Relaxed surfaces of Fe6CoAl (P4/mmm)

Miller indices refer to the conventional cell with roughly a = 4.0 Å, c = 5.8 Å. A slab's termination, or an adsorbate's site, needn't be the most stable one. Unless it was free, the lattice is the bulk crystal's, which may come from another functional.

A (001) slab (2 Al, 2 Co and 12 Fe atoms, net moment 36.4 μB), relaxed in r2SCAN with the first 8 atoms held:
16
Lattice="4.0666 0 0 0 4.0666 0 0 0 24.1146" pbc="T T F"
Co 0 0 9.937
Fe 2.033 2.033 9.937
Fe 2.033 0 11.31
Fe 0 2.033 11.31
Fe 0 0 12.804
Al 2.033 2.033 12.804
Fe 2.033 0 14.298
Fe 0 2.033 14.298
Al 2.033 2.033 7.106
Fe 0 0 7.157
Fe 2.033 0 8.525
Fe 0 2.033 8.525
Co 0 0 15.718
Fe 2.033 2.033 15.68
Fe 2.033 0 17.025
Fe 0 2.033 17.025

A (111) slab (10 Al, 10 Co and 60 Fe atoms, net moment 178.4 μB), relaxed in r2SCAN:
80
Lattice="5.751 0 0 0 12.8294 0 0 0 26.992" pbc="T T F"
Fe 0 1.411 7.178
Co 2.875 1.245 7.286
Fe 1.536 5.903 7.849
Fe 4.215 5.903 7.849
Fe 1.392 12.273 7.801
Fe 4.359 12.273 7.801
Al 0 3.884 8.229
Al 2.875 10.253 8.226
Fe 2.875 3.861 8.39
Fe 0 10.248 8.407
Fe 1.526 8.234 8.944
Fe 4.225 8.234 8.944
Fe 1.41 1.903 8.993
Fe 4.341 1.903 8.993
Fe 0 6.428 9.633
Co 2.875 6.394 9.708
Co 0 12.824 9.687
Fe 2.875 12.818 9.677
Fe 1.42 4.506 10.31
Fe 4.331 4.506 10.31
Fe 1.448 10.924 10.279
Fe 4.303 10.924 10.279
Al 2.875 2.546 10.943
Fe 2.875 8.944 10.925
Al 0 8.95 10.87
Fe 0 2.547 10.98
Fe 1.448 0.563 11.562
Fe 4.303 0.563 11.562
Fe 1.42 6.985 11.57
Fe 4.331 6.985 11.57
Co 0 5.114 12.219
Fe 2.875 5.12 12.223
Fe 0 11.514 12.2
Co 2.875 11.507 12.202
Fe 1.44 3.247 12.896
Fe 4.311 3.247 12.896
Fe 1.434 9.643 12.862
Fe 4.317 9.643 12.862
Al 0 1.259 13.496
Fe 2.875 1.259 13.496
Fe 0 7.673 13.496
Al 2.875 7.673 13.496
Fe 1.434 5.703 14.13
Fe 4.317 5.703 14.13
Fe 1.44 12.1 14.096
Fe 4.311 12.1 14.096
Fe 0 3.833 14.792
Co 2.875 3.84 14.79
Co 0 10.233 14.773
Fe 2.875 10.227 14.769
Fe 1.448 1.955 15.43
Fe 4.303 1.955 15.43
Fe 1.42 8.362 15.422
Fe 4.331 8.362 15.422
Fe 0 12.8 16.012
Al 2.875 12.8 16.049
Al 0 6.397 16.122
Fe 2.875 6.403 16.067
Fe 1.448 4.423 16.713
Fe 4.303 4.423 16.713
Fe 1.42 10.841 16.682
Fe 4.331 10.841 16.682
Co 0 2.522 17.305
Fe 2.875 2.529 17.315
Co 2.875 8.953 17.284
Fe 0 8.919 17.359
Fe 1.41 0.614 17.999
Fe 4.341 0.614 17.999
Fe 1.526 7.113 18.048
Fe 4.225 7.113 18.048
Fe 0 5.099 18.585
Fe 2.875 11.486 18.602
Al 2.875 5.094 18.766
Al 0 11.463 18.763
Fe 1.536 9.444 19.143
Fe 4.215 9.444 19.143
Fe 1.392 3.074 19.191
Fe 4.359 3.074 19.191
Co 2.875 1.272 19.706
Fe 0 1.107 19.814

A (001) slab (8 Al, 8 Co and 48 Fe atoms, net moment 144 μB), relaxed in r2SCAN:
64
Lattice="4.0666 0 0 0 16.2662 0 0 0 25.6082" pbc="T T F"
Al 2.033 10.313 7.114
Al 2.033 14.261 7.148
Fe 0 12.213 7.23
Fe 0 16.125 7.184
Fe 2.033 0.078 8.536
Fe 0 1.946 8.528
Fe 2.033 8.169 8.511
Fe 0 10.092 8.498
Fe 2.033 4.032 8.598
Fe 0 6.141 8.585
Fe 2.033 12.23 8.592
Fe 0 14.223 8.592
Co 0 4.059 9.878
Fe 2.033 6.103 9.917
Co 0 8.123 9.901
Fe 2.033 10.145 9.94
Co 0 0.01 9.968
Fe 2.033 2.051 9.956
Co 0 12.184 9.983
Fe 2.033 14.244 9.996
Fe 2.033 0.005 11.321
Fe 0 2.036 11.321
Fe 2.033 4.072 11.314
Fe 0 6.092 11.302
Fe 2.033 8.127 11.303
Fe 0 10.165 11.307
Fe 2.033 12.197 11.319
Fe 0 14.227 11.329
Al 2.033 2.03 12.81
Fe 0 4.064 12.781
Al 2.033 6.105 12.798
Fe 0 8.13 12.781
Al 2.033 10.163 12.798
Fe 0 12.197 12.827
Al 2.033 14.238 12.811
Fe 0 16.264 12.827
Fe 0 2.032 14.301
Fe 2.033 4.064 14.289
Fe 0 6.094 14.279
Fe 2.033 8.138 14.287
Fe 0 10.169 14.287
Fe 2.033 12.206 14.294
Fe 0 14.225 14.306
Fe 2.033 16.26 14.305
Co 0 4.051 15.625
Fe 2.033 6.111 15.612
Co 0 8.143 15.641
Fe 2.033 2.012 15.668
Fe 2.033 10.184 15.652
Co 0 12.193 15.73
Fe 2.033 14.236 15.691
Co 0 16.256 15.708
Fe 2.033 4.097 17.016
Fe 0 6.09 17.016
Fe 2.033 12.165 17.01
Fe 0 14.275 17.023
Fe 2.033 0.036 17.097
Fe 0 1.959 17.11
Fe 2.033 8.211 17.072
Fe 0 10.079 17.08
Fe 0 4.08 18.378
Fe 0 7.992 18.424
Al 2.033 2.179 18.494
Al 2.033 6.128 18.46
